Relaxed structures: Pbcn W2C(101) on P63/mmc Ti(10-10)

2 cells of W2C(101) on 6 of Ti(10-10), with [010] along [1-210]; the film is strained by −0.7% and −3.4% in the plane and +2.2% along its normal. The learned potential PET-MAD placed the film on the substrate, for up to three pairs of terminations. DFT then relaxed up to 6 Å on each side of the interface, with the rest of the substrate held and the rest of the film rigid, and the same atoms of each slab alone.

The strained slab of Pbcn W2C(101) alone (28 C and 56 W atoms), relaxed in r2SCAN+rVV10:
84
Lattice="5.86 0 0 0 13.9125 0 0 0 25.6" pbc="T T F"
W 1.993 2.922 6.851
W 1.993 9.878 6.851
C 1.589 6.301 7.495
C 1.589 13.257 7.496
W 3.076 0.749 7.668
C 0.136 2.888 7.655
W 3.075 7.705 7.668
C 0.136 9.844 7.654
W 0.076 0.768 7.758
W 0.076 7.724 7.758
W 0.23 4.907 8.274
W 2.931 4.884 8.315
W 2.931 11.841 8.315
W 0.23 11.864 8.274
W 4.631 2.645 9.302
W 1.653 2.678 9.349
W 1.653 9.634 9.348
W 4.631 9.601 9.301
C 4.547 4.715 9.649
C 4.547 11.671 9.649
C 3.107 1.221 9.671
C 3.107 8.178 9.671
W 4.629 6.809 9.908
W 4.629 13.765 9.908
W 1.658 6.701 9.966
W 1.658 13.657 9.966
W 3.091 4.584 11.119
W 3.091 11.54 11.119
W 0.136 4.538 11.158
W 0.136 11.494 11.157
C 0.158 6.609 11.435
C 0.158 13.565 11.435
C 1.643 3.135 11.454
C 1.643 10.092 11.454
W 0.125 1.731 11.706
W 3.083 1.671 11.746
W 3.083 8.627 11.746
W 0.125 8.687 11.706
W 1.641 6.48 12.908
W 1.641 13.436 12.908
W 4.581 6.403 12.953
W 4.581 13.359 12.953
C 4.576 1.529 13.216
C 3.062 5.009 13.215
C 4.576 8.485 13.216
C 3.062 11.965 13.215
W 1.641 3.539 13.529
W 4.578 3.613 13.478
W 1.641 10.495 13.529
W 4.578 10.569 13.478
W 0.134 1.353 14.733
W 3.078 1.422 14.675
W 0.134 8.309 14.733
W 3.078 8.378 14.675
C 0.156 3.413 15.022
C 1.651 6.917 15.013
C 0.156 10.37 15.022
C 1.651 13.874 15.013
W 0.173 5.476 15.239
W 0.173 12.433 15.239
W 3.101 5.458 15.292
W 3.101 12.414 15.292
W 1.651 3.242 16.558
W 4.573 3.199 16.564
W 1.651 10.198 16.558
W 4.573 10.155 16.564
C 4.577 5.304 16.744
C 4.577 12.26 16.744
W 4.57 0.436 16.938
C 3.083 1.814 16.895
W 4.57 7.392 16.938
C 3.083 8.771 16.895
W 1.661 0.35 17.088
W 1.661 7.306 17.088
W 2.927 5.064 18.029
W 2.927 12.021 18.029
W 0.139 5.307 18.2
W 0.139 12.264 18.2
W 0.166 2.358 18.546
W 0.166 9.315 18.546
C 0.053 0.327 18.6
C 0.053 7.283 18.6
C 1.526 3.815 18.761
C 1.526 10.771 18.761

The interface (28 C, 60 Ti and 56 W atoms), relaxed in r2SCAN+rVV10:
144
Lattice="5.86 0 0 0 13.9125 0 0 0 38.4" pbc="T T F"
Ti 2.918 3.482 7.405
Ti 5.848 3.482 7.405
Ti 2.918 8.119 7.405
Ti 5.848 8.119 7.405
Ti 2.918 12.757 7.405
Ti 5.848 12.757 7.405
Ti 1.455 1.16 8.205
Ti 4.385 1.16 8.205
Ti 1.455 5.798 8.205
Ti 4.385 5.798 8.205
Ti 1.455 10.435 8.205
Ti 4.385 10.435 8.205
Ti 1.459 3.482 9.793
Ti 4.389 3.482 9.793
Ti 1.459 8.119 9.793
Ti 4.389 8.119 9.793
Ti 1.459 12.757 9.793
Ti 4.389 12.757 9.793
Ti 2.926 1.164 10.609
Ti 5.856 1.164 10.609
Ti 2.926 5.801 10.609
Ti 5.856 5.801 10.609
Ti 2.926 10.439 10.609
Ti 5.856 10.439 10.609
Ti 0 3.478 12.299
Ti 2.93 3.478 12.299
Ti 0 8.116 12.299
Ti 2.93 8.116 12.299
Ti 0 12.753 12.299
Ti 2.93 12.753 12.299
Ti 1.465 1.159 13.145
Ti 4.395 1.159 13.145
Ti 1.465 5.797 13.145
Ti 4.395 5.797 13.145
Ti 1.465 10.434 13.145
Ti 4.395 10.434 13.145
Ti 4.45 12.613 14.724
Ti 1.415 3.533 14.793
Ti 4.38 3.546 14.767
Ti 1.474 12.633 14.78
Ti 1.462 8.16 14.854
Ti 4.347 8.159 14.948
Ti 2.979 1.142 15.492
Ti 5.828 1.145 15.513
Ti 2.948 5.845 15.827
Ti 0.009 5.877 15.845
Ti 2.987 10.462 16.042
Ti 0.063 10.26 16.227
Ti 5.834 12.92 17.037
Ti 3 13.021 17.079
Ti 2.811 3.384 17.159
Ti 5.718 3.383 17.209
Ti 2.301 8.179 17.461
Ti 5.177 7.904 17.943
Ti 1.446 1.081 18.023
Ti 4.424 1.051 18.32
Ti 1.416 5.456 18.517
Ti 4.391 11.341 18.616
Ti 1.555 11.447 18.57
Ti 4.244 5.228 18.657
C 1.26 7.703 19.111
W 2.975 2.832 19.781
W 2.985 9.422 19.826
W 0.083 2.744 19.938
W 0.163 9.496 19.941
C 0.024 4.804 19.992
C 0.055 11.59 20.028
C 1.576 1.26 20.09
W 2.976 13.646 20.26
W 0.075 13.659 20.264
W 2.943 6.87 20.387
W 0.062 6.792 20.53
W 1.554 4.611 21.497
W 1.563 11.528 21.507
W 4.481 4.554 21.591
W 4.522 11.451 21.59
C 2.986 10.057 21.818
C 4.471 13.533 21.756
C 2.988 3.119 21.867
C 4.416 6.61 21.921
W 4.504 1.683 22.032
W 1.563 1.632 22.14
W 1.579 8.588 22.203
W 4.5 8.675 22.156
W 2.95 6.477 23.331
W 0.041 13.359 23.316
W 2.999 13.429 23.288
W 0.032 6.413 23.405
C 0.037 1.525 23.587
C 1.539 4.994 23.605
C 0.066 8.494 23.639
C 1.559 11.968 23.596
W 2.974 3.538 23.937
W 0.04 3.594 23.873
W 2.985 10.499 23.928
W 0.04 10.575 23.892
W 4.484 1.328 25.129
W 1.544 1.405 25.085
W 4.484 8.285 25.129
W 1.544 8.362 25.085
C 4.48 3.411 25.393
C 2.965 6.891 25.391
C 4.48 10.367 25.393
C 2.965 13.847 25.391
W 1.545 5.421 25.706
W 4.482 5.495 25.655
W 1.545 12.377 25.706
W 4.482 12.451 25.655
W 0.043 3.224 26.919
W 2.99 3.296 26.863
W 0.043 10.18 26.919
W 2.99 10.252 26.863
C 1.554 1.845 27.217
C 0.055 5.302 27.155
C 1.554 8.801 27.217
C 0.055 12.259 27.155
W 0.06 0.422 27.429
W 0.06 7.378 27.429
W 2.984 0.374 27.478
W 2.984 7.33 27.478
W 4.502 5.116 28.698
W 1.518 5.202 28.665
W 4.502 12.072 28.698
W 1.518 12.158 28.665
C 4.485 0.231 28.948
C 2.959 3.714 28.935
C 4.485 7.187 28.948
C 2.959 10.67 28.935
W 4.469 2.287 29.182
W 4.469 9.244 29.182
W 1.553 2.216 29.349
W 1.553 9.172 29.349
W 2.866 6.926 30.25
W 2.866 13.882 30.25
W 0.126 0.155 30.383
W 0.126 7.111 30.383
C 5.85 2.126 30.843
W 5.798 4.128 30.822
C 5.85 9.082 30.843
W 5.798 11.084 30.822
W 3.006 4.3 30.864
W 3.006 11.257 30.864
C 1.414 5.612 31.05
C 1.414 12.568 31.05

The strained slab of Pbcn W2C(101) alone (28 C and 56 W atoms), relaxed in r2SCAN+rVV10:
84
Lattice="5.86 0 0 0 13.9125 0 0 0 25.6" pbc="T T F"
C 1.41 1.233 7.058
C 1.41 8.189 7.058
C 5.826 4.765 7.348
C 5.826 11.721 7.348
W 3.014 2.506 7.357
W 5.842 2.745 7.423
W 3.014 9.463 7.357
W 5.842 9.701 7.423
W 0.097 6.723 7.799
W 0.097 13.679 7.799
W 2.806 6.857 7.996
W 2.806 13.814 7.996
W 1.563 4.623 8.861
W 1.563 11.58 8.861
W 4.474 4.582 9.009
W 4.474 11.539 9.009
C 4.468 6.638 9.246
C 4.468 13.595 9.246
C 2.967 3.143 9.269
C 2.967 10.099 9.269
W 1.521 1.655 9.516
W 4.507 1.745 9.498
W 1.521 8.611 9.516
W 4.507 8.701 9.498
W 2.972 6.486 10.723
W 2.972 13.442 10.723
W 0.038 6.463 10.757
W 0.038 13.419 10.757
C 0.047 1.584 11.026
C 1.528 5.032 10.974
C 0.047 8.54 11.026
C 1.528 11.988 10.974
W 2.966 3.573 11.334
W 0.015 3.663 11.299
W 2.966 10.529 11.334
W 0.015 10.619 11.299
W 1.532 1.435 12.49
W 4.472 1.358 12.534
W 4.472 8.315 12.534
W 1.532 8.392 12.49
C 4.467 3.441 12.798
C 2.953 6.921 12.797
C 4.467 10.397 12.798
C 2.953 13.877 12.797
W 1.532 5.451 13.111
W 4.469 5.525 13.06
W 1.532 12.407 13.111
W 4.469 12.481 13.06
W 0.031 3.254 14.325
W 2.978 3.326 14.268
W 0.031 10.21 14.325
W 2.978 10.282 14.268
C 1.542 1.875 14.623
C 0.043 5.332 14.56
C 1.542 8.831 14.623
C 0.043 12.289 14.56
W 0.047 0.452 14.834
W 0.047 7.408 14.834
W 2.971 0.404 14.883
W 2.971 7.36 14.883
W 4.489 5.146 16.103
W 1.506 5.232 16.07
W 4.489 12.102 16.103
W 1.506 12.188 16.07
C 2.946 3.744 16.34
C 2.946 10.7 16.34
C 4.473 0.261 16.353
C 4.473 7.217 16.353
W 4.456 2.317 16.587
W 4.456 9.274 16.587
W 1.541 2.246 16.754
W 1.541 9.202 16.754
W 2.853 -0.001 17.655
W 2.853 6.956 17.655
W 0.114 0.185 17.788
W 0.114 7.141 17.788
C 5.838 2.155 18.249
W 5.785 4.158 18.227
C 5.838 9.112 18.249
W 5.785 11.114 18.227
W 2.993 4.33 18.27
W 2.993 11.287 18.27
C 1.402 5.642 18.455
C 1.402 12.598 18.455

The interface (28 C, 60 Ti and 56 W atoms), relaxed in r2SCAN+rVV10:
144
Lattice="5.86 0 0 0 13.9125 0 0 0 38.4" pbc="T T F"
Ti 2.918 3.482 7.225
Ti 5.848 3.482 7.225
Ti 2.918 8.119 7.225
Ti 5.848 8.119 7.225
Ti 2.918 12.757 7.225
Ti 5.848 12.757 7.225
Ti 1.455 1.16 8.026
Ti 4.385 1.16 8.026
Ti 1.455 5.798 8.026
Ti 4.385 5.798 8.026
Ti 1.455 10.435 8.026
Ti 4.385 10.435 8.026
Ti 1.459 3.482 9.613
Ti 4.389 3.482 9.613
Ti 1.459 8.119 9.613
Ti 4.389 8.119 9.613
Ti 1.459 12.757 9.613
Ti 4.389 12.757 9.613
Ti 2.926 1.164 10.43
Ti 5.856 1.164 10.43
Ti 2.926 5.801 10.43
Ti 5.856 5.801 10.43
Ti 2.926 10.439 10.43
Ti 5.856 10.439 10.43
Ti 0 3.478 12.119
Ti 2.93 3.478 12.119
Ti 0 8.116 12.119
Ti 2.93 8.116 12.119
Ti 0 12.753 12.119
Ti 2.93 12.753 12.119
Ti 1.465 1.159 12.965
Ti 4.395 1.159 12.965
Ti 1.465 5.797 12.965
Ti 4.395 5.797 12.965
Ti 1.465 10.434 12.965
Ti 4.395 10.434 12.965
Ti 1.397 12.724 14.495
Ti 4.437 8.157 14.639
Ti 4.275 12.762 14.645
Ti 4.18 3.412 14.664
Ti 1.291 3.384 14.753
Ti 1.326 8.058 14.849
Ti 3.128 6.077 15.292
Ti 2.846 10.397 15.294
Ti 0.069 10.458 15.348
Ti 2.81 1.083 15.507
Ti 5.718 5.604 15.583
Ti 0.064 0.956 15.659
Ti 2.548 12.499 16.807
Ti 2 4.998 17.029
Ti 5.275 12.123 17.323
Ti 4.594 3.441 17.38
Ti 4.311 9.524 17.406
Ti 1.67 2.628 17.563
Ti 4.257 0.532 17.921
Ti 1.762 7.525 17.908
Ti 4.632 6.891 17.972
Ti 1.325 10.354 18.064
Ti 1.204 0.154 18.391
Ti 0.275 4.994 19.238
C 4.906 10.527 19.214
W 3.119 4.929 19.387
W 3.324 11.881 19.351
C 3.05 0.011 19.538
C 4.654 3.52 19.481
C 3.15 6.987 19.484
W 3.222 9.041 19.821
W 3.154 2.086 19.89
W 0.173 2.058 19.963
W 0.17 8.906 19.95
W 4.732 13.823 20.933
W 4.674 6.867 20.995
W 1.798 6.794 21.092
C 0.286 12.349 21.222
W 1.798 13.757 21.169
C 0.25 5.409 21.308
C 1.766 8.874 21.317
C 1.724 1.927 21.361
W 1.785 10.944 21.506
W 4.747 10.873 21.463
W 4.677 3.931 21.59
W 1.741 3.994 21.627
W 0.251 1.784 22.811
W 0.283 8.736 22.807
W 3.208 8.693 22.836
W 3.196 1.728 22.857
C 3.223 10.77 23.003
C 4.69 0.3 23.062
C 3.197 3.804 23.094
C 4.696 7.278 23.091
W 3.178 5.877 23.344
W 3.186 12.822 23.341
W 0.271 5.818 23.386
W 0.244 12.736 23.38
W 4.692 10.633 24.533
W 1.767 3.615 24.613
W 4.692 3.677 24.567
W 1.784 10.56 24.576
C 0.254 2.203 24.862
C 1.769 5.679 24.863
C 0.254 9.159 24.862
C 1.769 12.635 24.863
W 1.771 0.807 25.125
W 1.771 7.763 25.125
W 4.694 0.733 25.176
W 4.694 7.689 25.176
W 0.286 5.573 26.338
W 0.286 12.529 26.338
W 3.194 5.498 26.386
W 3.194 12.454 26.386
C 3.207 0.623 26.634
C 4.71 4.098 26.623
C 3.207 7.579 26.634
C 4.71 11.054 26.623
W 3.199 2.697 26.924
W 3.199 9.654 26.924
W 0.271 2.632 26.969
W 0.271 9.589 26.969
W 4.689 0.512 28.121
W 4.689 7.469 28.121
W 1.806 0.449 28.169
W 1.806 7.405 28.169
C 0.296 6.008 28.423
C 0.296 12.964 28.423
C 1.744 2.53 28.451
C 1.744 9.486 28.451
W 1.83 4.597 28.746
W 4.686 4.558 28.707
W 4.686 11.514 28.707
W 1.83 11.553 28.746
W 0.154 2.335 29.832
W 3.295 2.351 29.826
W 0.154 9.291 29.832
W 3.295 9.307 29.826
W 3.101 6.45 30.345
W 3.101 13.407 30.345
C 4.641 0.894 30.447
C 3.164 4.363 30.39
W 0.275 6.455 30.419
C 4.641 7.85 30.447
C 3.164 11.319 30.39
W 0.275 13.411 30.419
W 4.99 4.292 31.234
W 4.99 11.248 31.234

The strained slab of Pbcn W2C(101) alone (28 C and 56 W atoms), relaxed in r2SCAN+rVV10:
84
Lattice="5.86 0 0 0 13.9125 0 0 0 25.6" pbc="T T F"
C 4.558 3.354 6.835
C 4.558 10.31 6.835
C 3.118 6.842 7.04
C 3.118 13.798 7.04
W 3.181 4.807 7.096
W 3.181 11.763 7.096
W 3.154 1.889 7.451
W 3.154 8.845 7.451
W 0.106 2.096 7.575
W 0.106 9.053 7.575
W 4.681 6.816 8.544
W 4.681 13.772 8.544
W 1.708 6.756 8.624
W 1.708 13.712 8.624
C 0.23 5.36 8.746
C 0.23 12.316 8.746
C 1.725 1.882 8.875
C 1.725 8.838 8.875
W 4.644 3.937 9.02
W 4.644 10.894 9.02
W 1.696 3.971 9.054
W 1.696 10.927 9.054
W 0.256 1.715 10.323
W 0.256 8.672 10.323
W 3.162 1.712 10.362
W 3.162 8.669 10.362
C 4.646 0.275 10.594
C 3.151 3.787 10.565
C 4.646 7.231 10.594
C 3.151 10.743 10.565
W 0.211 5.769 10.926
W 3.119 5.844 10.853
W 0.211 12.725 10.926
W 3.119 12.8 10.853
W 1.746 3.561 12.139
W 4.658 3.639 12.062
W 1.746 10.517 12.139
W 4.658 10.596 12.062
C 0.211 2.157 12.385
C 1.726 5.633 12.386
C 0.211 9.113 12.385
C 1.726 12.589 12.386
W 1.728 0.761 12.648
W 1.728 7.717 12.648
W 4.651 0.687 12.699
W 4.651 7.643 12.699
W 0.243 5.527 13.861
W 3.151 5.452 13.909
W 3.151 12.409 13.909
W 0.243 12.484 13.861
C 4.666 4.052 14.146
C 4.666 11.008 14.146
C 3.164 0.577 14.156
C 3.164 7.534 14.156
W 3.155 2.652 14.447
W 3.155 9.608 14.447
W 0.228 2.587 14.492
W 0.228 9.543 14.492
W 4.646 0.467 15.644
W 4.646 7.423 15.644
W 1.763 0.404 15.692
W 1.763 7.36 15.692
C 0.253 5.962 15.946
C 0.253 12.918 15.946
C 1.701 2.485 15.973
C 1.701 9.441 15.973
W 4.643 4.513 16.23
W 4.643 11.469 16.23
W 1.787 4.551 16.269
W 1.787 11.508 16.269
W 3.252 2.306 17.349
W 3.252 9.262 17.349
W 0.111 2.289 17.355
W 0.111 9.246 17.355
C 3.121 4.317 17.912
W 0.231 6.409 17.942
W 3.058 6.405 17.867
C 3.121 11.274 17.912
W 0.231 13.365 17.942
W 3.058 13.361 17.867
C 4.598 0.849 17.969
C 4.598 7.805 17.969
W 4.947 4.246 18.756
W 4.947 11.203 18.756
